Relaxed point defects in Ta3W (Fm-3m)

Each is one defect in a periodic cell, named by the atoms that it adds and removes. Nearby atoms may have rearranged, and its site needn't be the most stable one. Unless it was free, the lattice is the bulk crystal's, which may come from another functional.

Al in place of one Ta atom (AlTa47W16), relaxed in r2SCAN:
64
Lattice="-6.5263 6.5263 -6.5263 6.5263 6.5263 -6.5263 6.5263 -6.5263 -6.5263" pbc="T T T"
Ta 4.897 4.896 -17.945
W 3.267 3.265 -16.315
Ta 6.53 3.262 -16.311
Ta 3.263 6.529 -16.31
Ta 1.637 1.636 -14.684
Ta 4.891 1.632 -14.681
Ta 8.169 1.632 -14.681
Ta 1.633 4.89 -14.681
Ta 4.901 4.899 -14.69
Ta 1.633 8.167 -14.681
Al 0.005 0.003 -13.051
W 3.244 0.002 -13.051
Ta 6.53 0.002 -13.051
W 9.816 0.002 -13.051
W 0.004 3.243 -13.051
Ta 3.271 3.269 -13.051
W 6.53 3.265 -13.051
Ta 0.004 6.529 -13.051
W 3.267 6.528 -13.051
W 0.004 9.814 -13.051
Ta 1.637 -1.631 -11.418
Ta 4.891 -1.627 -11.422
Ta 8.169 -1.627 -11.422
Ta -1.629 1.635 -11.418
Ta 1.637 1.636 -11.418
Ta 4.891 1.632 -11.422
Ta 8.169 1.632 -11.422
Ta -1.626 4.89 -11.422
Ta 1.633 4.89 -11.422
Ta 4.9 4.899 -11.413
Ta -1.626 8.167 -11.422
Ta 1.633 8.167 -11.422
W 3.267 -3.261 -9.788
Ta 6.53 -3.257 -9.792
W 0.004 0.002 -9.81
Ta 3.271 0.002 -9.784
W 6.53 0.002 -9.788
W -3.259 3.265 -9.788
Ta 0.004 3.269 -9.784
W 3.267 3.266 -9.788
Ta 6.53 3.261 -9.792
Ta -3.255 6.529 -9.792
W 0.004 6.528 -9.788
Ta 3.263 6.528 -9.792
Ta 4.897 -4.892 -8.158
Ta 1.633 -1.627 -8.164
Ta 4.901 -1.636 -8.155
Ta -1.626 1.632 -8.164
Ta 1.633 1.632 -8.164
Ta 4.9 1.641 -8.155
Ta -4.89 4.895 -8.158
Ta -1.635 4.899 -8.155
Ta 1.642 4.899 -8.155
Ta 4.898 4.896 -8.157
Ta 3.263 -3.257 -6.525
Ta 0.004 0.002 -6.525
W 3.267 0.002 -6.525
Ta -3.255 3.262 -6.525
W 0.004 3.265 -6.525
Ta 3.263 3.262 -6.525
Ta 1.633 -1.627 -4.886
Ta -1.626 1.632 -4.886
Ta 1.633 1.632 -4.886
W 0.004 0.002 -3.239

Al in place of one W atom (AlTa48W15), relaxed in r2SCAN:
64
Lattice="-6.5263 6.5263 -6.5263 6.5263 6.5263 -6.5263 6.5263 -6.5263 -6.5263" pbc="T T T"
W 3.267 3.265 -16.314
Ta 6.53 3.265 -16.314
Ta 3.267 6.528 -16.314
W 6.523 6.521 -16.314
Ta 1.639 1.637 -14.68
Ta 4.894 1.638 -14.68
Ta 1.639 4.893 -14.68
Ta 4.894 4.893 -14.68
Ta 0.004 0.002 -13.051
Ta 6.53 0.002 -13.051
W 6.538 3.265 -13.058
Ta 0.004 6.528 -13.051
W 3.267 6.536 -13.059
W 9.794 0.01 -13.044
Ta 3.267 3.265 -13.026
W 0.011 9.792 -13.044
Ta 1.639 -1.627 -11.416
Ta 4.894 -1.627 -11.416
Ta -1.625 1.638 -11.416
Ta 1.612 1.611 -11.443
Ta 4.921 1.61 -11.443
Ta 8.16 1.638 -11.416
Ta -1.625 4.893 -11.416
Ta 1.612 4.92 -11.443
Ta 4.922 4.92 -11.443
Ta 1.639 8.158 -11.416
W 3.267 -3.261 -9.788
Ta 6.53 -3.261 -9.788
Ta 3.267 0.027 -9.788
W 6.538 -0.005 -9.788
W -3.258 3.265 -9.788
Ta 0.029 3.265 -9.788
Al 3.267 3.265 -9.788
Ta 6.506 3.265 -9.788
Ta -3.259 6.528 -9.788
W -0.003 6.536 -9.788
Ta 3.267 6.504 -9.788
Ta 1.639 -1.627 -8.16
Ta 4.894 -1.626 -8.16
Ta -1.625 1.638 -8.161
Ta 8.16 1.638 -8.16
Ta -1.625 4.893 -8.161
Ta 1.639 8.158 -8.16
Ta 1.612 1.61 -8.133
Ta 4.922 1.611 -8.133
Ta 1.612 4.92 -8.133
Ta 4.922 4.92 -8.134
Ta 3.267 -3.261 -6.525
W 6.523 -3.261 -6.532
Ta 0.004 0.002 -6.525
W 3.267 -0.005 -6.517
Ta -3.259 3.265 -6.525
W -0.003 3.265 -6.517
Ta 3.267 3.265 -6.55
W -3.259 6.521 -6.533
Ta 1.633 -1.633 -4.889
Ta -1.632 1.632 -4.89
Ta 1.639 1.637 -4.895
Ta 4.894 1.638 -4.896
Ta 1.639 4.893 -4.895
Ta 4.895 4.893 -4.896
W 0.011 0.01 -3.262
Ta 1.633 -1.633 -1.634
Ta -1.632 1.631 -1.634
